Relaxed structures from a DFT study of the reaction O-Hf(C5H5)(NMe2)2* + OH → O-Hf(C5H5)(NMe2)(OH)* + NMe2 (ligand's substitution by a radical; following O-H* + HfCp(NMe2)3 → O-Hf(C5H5)(NMe2)2* + HNMe2; the grafted Hf is bonded to two O of the surface) on hydroxylated monoclinic HfO2(-111), with 2.3 terminal OH and 2.3 bridging OH per nm²

They can include metastable forms and reference structures, such as a clean host or a free molecule. Learned potentials proposed many of the starting structures, and made any amorphous part.

A slab (C7H23Hf37NO79), relaxed in r2SCAN+rVV10 with the first 45 atoms held:
147
Lattice="11.8704 0 0 -4.9449 11.0328 0 0 0 27.5" pbc="T T F"
H 5.751 0.775 6.004
H 0.148 4.439 6
H 6.411 8.122 6.001
O 6.536 0.742 6.556
O 0.933 4.409 6.553
O 7.196 8.091 6.554
H 7.313 2.317 6.789
H 1.708 5.995 6.787
H -3.897 9.674 6.787
O 7.827 3.063 7.194
O 2.221 6.74 7.193
O -3.384 10.418 7.194
O 10.59 0.437 7.717
O 4.985 4.115 7.717
O -0.62 7.793 7.717
O 4.18 0.523 7.891
O -1.425 4.201 7.891
O 4.84 7.878 7.891
O 1.743 1.992 8.309
Hf 9.5 2.307 8.263
O 8.008 5.67 8.308
Hf 3.895 5.984 8.263
O 2.403 9.348 8.307
Hf -1.71 9.662 8.263
Hf 6.26 0.164 8.485
O 8.253 0.694 8.528
Hf 3.756 2.563 8.468
Hf 0.655 3.841 8.484
O 2.648 4.372 8.528
Hf -1.849 6.241 8.467
Hf 6.92 7.519 8.484
O -2.957 8.05 8.527
Hf 4.416 9.918 8.467
Hf 0.508 0.409 8.787
Hf 6.774 4.087 8.787
Hf 1.168 7.764 8.787
O 5.817 2.116 9.188
O 0.213 5.793 9.187
O 6.478 9.47 9.187
O -0.556 2.245 9.378
O 5.71 5.923 9.378
O 0.104 9.6 9.378
O 8.502 3.201 9.728
O 2.897 6.879 9.728
O -2.708 10.556 9.728
O 3.693 2.752 10.43
O -1.908 6.449 10.441
O 4.362 10.118 10.432
O 6.606 0.145 10.787
O 1.004 3.823 10.79
O 7.285 7.506 10.803
O 0.208 0.294 10.939
O 6.472 3.98 10.935
O 0.864 7.66 10.946
Hf 5.492 1.974 11.289
Hf -0.131 5.668 11.322
Hf 6.158 9.329 11.293
Hf -0.268 2.274 11.538
Hf 6.001 5.961 11.537
O 4.225 0.413 11.636
O -1.384 4.083 11.611
O 4.885 7.773 11.61
Hf 0.388 9.633 11.59
O 9.624 1.678 11.666
Hf 8.511 3.489 11.747
O 4.017 5.365 11.662
Hf 2.902 7.179 11.743
O -1.584 9.032 11.69
Hf -2.688 10.845 11.752
Hf 8.359 0.12 11.972
Hf 2.754 3.804 11.962
Hf -2.813 7.451 12.024
O 1.772 1.781 12.357
O 8.037 5.466 12.363
O 2.429 9.161 12.35
O 7.226 1.946 12.498
O 1.629 5.636 12.504
O -3.963 9.308 12.523
O 4.557 3.02 12.826
O 5.211 10.366 12.836
O -1.062 6.642 12.893
O -0.279 2.536 13.571
O 5.98 6.214 13.566
O 0.348 9.861 13.627
O 8.796 3.484 13.899
O 3.205 7.202 13.9
O 2.416 3.681 14.04
O -2.386 10.879 13.975
O -3.161 7.335 14.135
O 3.092 11.027 14.072
Hf 1.47 1.691 14.498
Hf 7.727 5.345 14.489
Hf 2.107 9.037 14.489
O 6.244 8.751 14.703
O 5.588 1.423 14.766
Hf 7.588 1.927 14.798
Hf 4.495 3.262 14.777
O -0.005 5.046 14.82
Hf 1.982 5.603 14.772
Hf -3.659 9.292 14.759
Hf 5.137 10.568 14.796
O 0.229 0.098 14.996
Hf -1.272 3.437 15.037
O 6.511 3.782 15.003
Hf -1.114 6.832 14.976
Hf 4.992 7.157 15.015
O 0.919 7.431 14.993
Hf -0.606 10.914 15.151
O 9.66 1.56 15.427
O 4.06 5.266 15.397
O 3.252 1.786 15.546
O 9.482 5.247 15.544
O -1.532 8.9 15.525
O 3.928 9.016 15.565
O 0.419 2.685 16.104
O 6.671 6.396 16.098
O 1.181 10.088 16.064
H 0.953 3.44 16.474
H 7.19 7.141 16.477
H 1.675 10.826 16.504
O 7.32 1.381 16.749
O 1.779 4.93 16.709
O -3.815 8.717 16.698
H 2.624 4.855 17.162
O -1.303 10.747 17.186
H 8.135 1.345 17.257
N -0.998 6.998 17.384
H 1.131 6.948 17.483
H 0.462 8.565 17.45
H 3.436 0.532 17.644
Hf -2.122 8.861 17.617
H -0.567 4.965 17.782
C 0.297 7.552 17.844
H -2.284 5.416 17.921
C -1.264 5.75 18.104
H 0.354 7.577 18.937
H 6.961 9.208 19.093
H -1.123 5.874 19.184
H 1.706 0.235 19.373
C -3.894 9.15 19.449
C -3 10.231 19.565
H 8.273 6.963 19.735
C -3.194 7.965 19.755
C -1.743 9.72 19.987
C -1.871 8.325 20.113
H -0.847 10.296 20.169
H -1.098 7.648 20.439

A slab (C7H23Hf37NO79), relaxed in r2SCAN+rVV10 with the first 45 atoms held:
147
Lattice="11.8704 0 0 -4.9449 11.0328 0 0 0 27.5" pbc="T T F"
H 5.751 0.775 6.004
H 0.148 4.439 6
H 6.411 8.122 6.001
O 6.536 0.742 6.556
O 0.933 4.409 6.553
O 7.196 8.091 6.554
H 7.313 2.317 6.789
H 1.708 5.995 6.787
H -3.897 9.674 6.787
O 7.827 3.063 7.194
O 2.221 6.74 7.193
O -3.384 10.418 7.194
O 10.59 0.437 7.717
O 4.985 4.115 7.717
O -0.62 7.793 7.717
O 4.18 0.523 7.891
O -1.425 4.201 7.891
O 4.84 7.878 7.891
O 1.743 1.992 8.309
Hf 9.5 2.307 8.263
O 8.008 5.67 8.308
Hf 3.895 5.984 8.263
O 2.403 9.348 8.307
Hf -1.71 9.662 8.263
Hf 6.26 0.164 8.485
O 8.253 0.694 8.528
Hf 3.756 2.563 8.468
Hf 0.655 3.841 8.484
O 2.648 4.372 8.528
Hf -1.849 6.241 8.467
Hf 6.92 7.519 8.484
O -2.957 8.05 8.527
Hf 4.416 9.918 8.467
Hf 0.508 0.409 8.787
Hf 6.774 4.087 8.787
Hf 1.168 7.764 8.787
O 5.817 2.116 9.188
O 0.213 5.793 9.187
O 6.478 9.47 9.187
O -0.556 2.245 9.378
O 5.71 5.923 9.378
O 0.104 9.6 9.378
O 8.502 3.201 9.728
O 2.897 6.879 9.728
O -2.708 10.556 9.728
O 3.698 2.766 10.433
O -1.912 6.446 10.433
O 4.362 10.12 10.434
O 6.607 0.147 10.79
O 1.01 3.816 10.789
O 7.283 7.505 10.797
O 0.21 0.293 10.941
O 6.474 3.981 10.939
O 0.864 7.665 10.946
Hf 5.492 1.974 11.289
Hf -0.12 5.66 11.303
Hf 6.156 9.329 11.294
Hf -0.268 2.272 11.533
Hf 6 5.962 11.543
O 4.221 0.413 11.62
O -1.381 4.08 11.607
O 4.885 7.772 11.606
Hf 0.386 9.64 11.603
O 9.623 1.677 11.665
Hf 8.511 3.489 11.746
O 4.024 5.365 11.678
Hf 2.9 7.182 11.745
O -1.585 9.03 11.697
Hf -2.686 10.838 11.753
Hf 8.358 0.121 11.976
Hf 2.756 3.808 11.975
Hf -2.827 7.453 12.008
O 1.785 1.779 12.356
O 8.042 5.468 12.367
O 2.424 9.164 12.354
O 7.225 1.946 12.504
O 1.635 5.638 12.486
O -3.968 9.303 12.525
O 4.556 3.007 12.837
O -1.068 6.638 12.847
O 5.212 10.359 12.842
O -0.273 2.517 13.564
O 6.004 6.239 13.574
O 0.352 9.91 13.64
O 8.805 3.488 13.893
O 3.218 7.215 13.906
O -2.384 10.867 13.983
O 2.406 3.682 14.065
O -3.14 7.336 14.138
O 3.098 11.031 14.079
Hf 1.481 1.684 14.475
Hf 7.74 5.344 14.498
Hf 2.105 9.048 14.489
O 6.258 8.752 14.738
O 5.61 1.414 14.839
Hf 7.598 1.924 14.809
Hf 4.506 3.253 14.785
O -0.002 5.041 14.765
Hf 2.011 5.624 14.791
Hf -3.648 9.295 14.781
Hf 5.144 10.566 14.801
Hf -1.088 6.822 14.88
O 0.904 7.445 14.897
O 0.238 0.103 15.006
Hf -1.269 3.438 15.014
O 6.526 3.783 15
Hf 4.995 7.153 15.029
Hf -0.619 10.91 15.222
O 4.082 5.242 15.343
O 9.685 1.564 15.421
O 3.262 1.755 15.507
O -1.522 8.916 15.528
O 9.499 5.229 15.569
O 3.931 9.023 15.564
O 0.437 2.712 16.109
O 6.687 6.397 16.111
O 1.162 10.048 16.103
H 0.962 3.437 16.5
H 7.197 7.141 16.495
H 1.697 10.77 16.514
O -3.772 8.797 16.747
O 7.394 1.358 16.761
O 1.815 5.346 16.776
O -0.939 6.983 17.074
H 8.232 1.319 17.228
H 1.053 5.783 17.172
H 1.613 0.426 17.332
H -1.212 6.184 17.531
N -1.313 10.779 17.542
Hf -2.039 8.701 17.603
H 2.774 1.684 17.75
C 2.511 0.638 17.916
H 5.292 1.031 17.958
C 4.79 0.148 18.368
H 0.585 10.383 18.426
H 2.259 0.518 18.976
H 7.38 7.218 19.057
H 4.469 0.4 19.384
H -2.156 5.969 19.374
C 8.296 7.67 19.404
C -2.333 7.022 19.542
C -3.396 9.028 19.744
H -4.159 9.79 19.715
C -1.375 7.975 19.969
C -2.042 9.211 20.107
H -0.33 7.786 20.161
H -1.596 10.13 20.448

A molecule (C2H6N, net moment 1 μB), relaxed in r2SCAN+rVV10:
9
C2H6N
C 0.844 -0.353 0.754
N 0.643 0.319 -0.495
C -0.748 0.404 -0.827
H 1.903 -0.391 1.006
H 0.301 0.147 1.57
H 0.454 -1.382 0.715
H -0.888 0.931 -1.77
H -1.315 0.924 -0.04
H -1.195 -0.599 -0.912
